Relaxed crystal structures

RhTeCl (P21/m), relaxed in r2SCAN+rVV10:
{"group": "P2_1/m", "cell": {"a": 6.644, "b": 3.676, "c": 5.717, "beta": 92.18}, "sites": [["Rh", "2e", 0.245, 0.25, -0.0005], ["Te", "2e", 0.5843, 0.25, 0.2313], ["Cl", "2e", 0.9197, 0.25, 0.7617]]}

Re3Te4Cl (P-1), relaxed in r2SCAN+rVV10:
{"group": "P-1", "cell": {"a": 7.019, "b": 7.046, "c": 9.168, "alpha": 75.73, "beta": 67.72, "gamma": 85.73}, "sites": [["Re", "2i", 0.208, 0.0353, 0.0721], ["Re", "2i", 0.1088, 0.7579, 0.9642], ["Re", "2i", 0.834, 0.8697, 0.2159], ["Te", "2i", 0.1583, 0.6625, 0.2517], ["Te", "2i", 0.9269, 0.1564, 0.3284], ["Te", "2i", 0.7113, 0.5928, 0.1083], ["Te", "2i", 0.5045, 0.0856, 0.1962], ["Cl", "2i", 0.6291, 0.7044, 0.4868]]}

Re3Te2S2Cl (P-1), relaxed in r2SCAN+rVV10:
{"group": "P-1", "cell": {"a": 6.831, "b": 6.973, "c": 9.093, "alpha": 73.33, "beta": 68.59, "gamma": 86}, "sites": [["Re", "2i", 0.2211, 0.0318, 0.0648], ["Re", "2i", 0.108, 0.7652, 0.9572], ["Re", "2i", 0.8506, 0.8546, 0.2184], ["S", "2i", 0.1662, 0.6853, 0.2115], ["S", "2i", 0.9616, 0.1189, 0.2935], ["Te", "2i", 0.7033, 0.58, 0.1201], ["Te", "2i", 0.4994, 0.0656, 0.2197], ["Cl", "2i", 0.6854, 0.6718, 0.497]]}

Th3O2Te3Cl2 (P21/m), relaxed in r2SCAN+rVV10:
{"group": "P2_1/m", "cell": {"a": 9.358, "b": 4.103, "c": 12.867, "beta": 86.51}, "sites": [["Th", "2e", 0.4431, 0.25, 0.3169], ["Th", "2e", -0.0102, 0.75, 0.2535], ["Th", "2e", 0.1702, 0.25, 0.0332], ["O", "2e", 0.1014, 0.25, 0.2], ["O", "2e", 0.0374, 0.75, 0.0681], ["Te", "2e", 0.415, 0.75, 0.1229], ["Te", "2e", 0.7463, 0.25, 0.1648], ["Te", "2e", 0.6447, 0.75, 0.4123], ["Cl", "2e", 0.2433, 0.75, 0.3783], ["Cl", "2e", -0.0407, 0.25, 0.4052]]}

Th3O2Te3Cl2 (P21/m), relaxed in r2SCAN+rVV10:
{"group": "P2_1/m", "cell": {"a": 7.818, "b": 4.252, "c": 15.016, "beta": 76.28}, "sites": [["Th", "2e", 0.0753, 0.25, 0.3443], ["Th", "2e", 0.7165, 0.75, 0.2102], ["Th", "2e", 0.1096, 0.25, 0.0755], ["O", "2e", 0.925, 0.25, 0.2192], ["O", "2e", 0.9628, 0.75, 0.0756], ["Te", "2e", 0.2824, 0.75, 0.201], ["Te", "2e", 0.6314, 0.25, 0.0644], ["Te", "2e", 0.4891, 0.25, 0.3454], ["Cl", "2e", 0.8268, 0.75, 0.3773], ["Cl", "2e", 0.1598, 0.75, 0.4625]]}

Th6O6Te5Cl2 (I4mm), relaxed in r2SCAN+rVV10:
{"group": "I4mm", "cell": {"a": 4.11, "c": 49.078}, "sites": [["Th", "2a", 0, 0, 0.5358], ["Th", "2a", 0, 0, 0.6928], ["Th", "2a", 0, 0, 0.85], ["Th", "2a", 0, 0, 0.0879], ["Th", "2a", 0, 0, 0.2452], ["Th", "2a", 0, 0, 0.4022], ["O", "4b", 0, 0.5, 0.0626], ["O", "4b", 0, 0.5, 0.2197], ["O", "4b", 0, 0.5, 0.3769], ["Te", "2a", 0, 0, 0.0047], ["Te", "2a", 0, 0, 0.1631], ["Te", "2a", 0, 0, 0.3204], ["Te", "2a", 0, 0, 0.6193], ["Te", "2a", 0, 0, 0.7766], ["Cl", "2a", 0, 0, 0.9227], ["Cl", "2a", 0, 0, 0.4553]]}
